Relaxed surfaces of Ga3Ti7Rh10 (C2/m)

Miller indices refer to the conventional cell with roughly a = 23.0 Å, b = 4.3 Å, c = 6.0 Å, beta = 97.4°. A slab's termination, or an adsorbate's site, needn't be the most stable one. Unless it was free, the lattice is the bulk crystal's, which may come from another functional.

A (100) slab (3 Ga, 10 Rh and 7 Ti atoms), relaxed in RPBE with the first 6 atoms held:
20
Lattice="4.3505 0 0 0 6.0265 0 0 0 24.2061" pbc="T T F"
Rh 2.175 1.425 10.345
Rh 2.175 4.425 10.364
Rh 0 1.427 12.417
Rh 0 4.418 12.417
Ti 2.175 2.917 12.453
Ga 2.175 5.94 12.453
Rh 0 2.93 7.404
Rh 0 5.939 7.417
Ti 2.175 1.427 7.935
Ti 2.175 4.431 7.946
Ti 0 2.925 9.786
Ti 0 5.937 9.8
Ga 0 2.922 14.61
Ti 0 5.933 14.62
Rh 2.175 1.407 14.656
Rh 2.175 4.434 14.655
Rh 0 1.36 16.694
Rh 0 4.482 16.694
Ti 2.175 2.921 16.797
Ga 2.175 5.934 17.084

A (100) slab with CO added as an adsorbate (1 C, 6 Ga, 1 O, 20 Rh and 14 Ti atoms), relaxed in RPBE with the first 24 atoms held:
42
Lattice="4.3505 6.0265 0 -4.3505 6.0265 0 0 0 24.2061" pbc="T T F"
Rh 0 2.93 6.154
Rh 0 5.939 6.167
Rh 0 8.957 6.154
Rh 0 11.965 6.167
Ti -2.175 4.431 6.696
Ti 2.175 4.431 6.696
Ti -2.175 7.454 6.685
Ti 2.175 7.454 6.685
Ti 0 2.925 8.536
Ti 0 8.952 8.536
Ti 0 5.937 8.55
Ti 0 11.964 8.55
Rh -2.175 4.425 9.114
Rh 2.175 4.425 9.114
Rh -2.175 7.451 9.095
Rh 2.175 7.451 9.095
Rh 0 1.427 11.167
Rh 0 4.418 11.167
Ga -2.175 5.94 11.203
Ga 2.175 5.94 11.203
Rh 0 7.453 11.167
Ti -2.175 8.943 11.203
Ti 2.175 8.943 11.203
Rh 0 10.444 11.167
Ti 0 5.947 13.341
Ga 0 8.963 13.343
Ga 0 2.926 13.362
Rh -2.13 4.44 13.425
Rh 2.13 4.44 13.426
Rh -2.181 7.443 13.399
Rh 2.181 7.443 13.399
Ti 0 11.953 13.356
Rh 0 1.342 15.432
Rh 0 7.382 15.409
Rh 0 10.497 15.432
Ti -2.121 8.895 15.561
Ti 2.12 8.895 15.56
Rh 0 4.356 15.674
Ga -2.19 5.942 15.774
Ga 2.19 5.942 15.774
C -0.005 3.979 17.515
O -0.01 3.82 18.67

A (100) slab with CO added as an adsorbate (1 C, 6 Ga, 1 O, 20 Rh and 14 Ti atoms), relaxed in RPBE with the first 24 atoms held:
42
Lattice="4.3505 6.0265 0 -4.3505 6.0265 0 0 0 24.2061" pbc="T T F"
Rh 0 2.93 6.154
Rh 0 5.939 6.167
Rh 0 8.957 6.154
Rh 0 11.965 6.167
Ti -2.175 4.431 6.696
Ti 2.175 4.431 6.696
Ti -2.175 7.454 6.685
Ti 2.175 7.454 6.685
Ti 0 2.925 8.536
Ti 0 8.952 8.536
Ti 0 5.937 8.55
Ti 0 11.964 8.55
Rh -2.175 4.425 9.114
Rh 2.175 4.425 9.114
Rh -2.175 7.451 9.095
Rh 2.175 7.451 9.095
Rh 0 1.427 11.167
Rh 0 4.418 11.167
Ga -2.175 5.94 11.203
Ga 2.175 5.94 11.203
Rh 0 7.453 11.167
Ti -2.175 8.943 11.203
Ti 2.175 8.943 11.203
Rh 0 10.444 11.167
Ti 0 5.948 13.33
Ga 0 8.947 13.347
Ti 0 11.944 13.329
Ga 0 2.921 13.355
Rh -2.152 4.435 13.413
Rh 2.152 4.435 13.413
Rh -2.199 7.432 13.415
Rh 2.199 7.432 13.415
Rh 0 7.35 15.42
Rh 0 10.543 15.419
Rh 0 1.481 15.541
Rh 0 4.362 15.54
Ti -2.08 8.948 15.58
Ti 2.08 8.948 15.58
Ga -2.175 5.934 15.803
Ga 2.175 5.934 15.803
C 0 2.916 17.06
O 0 2.92 18.249
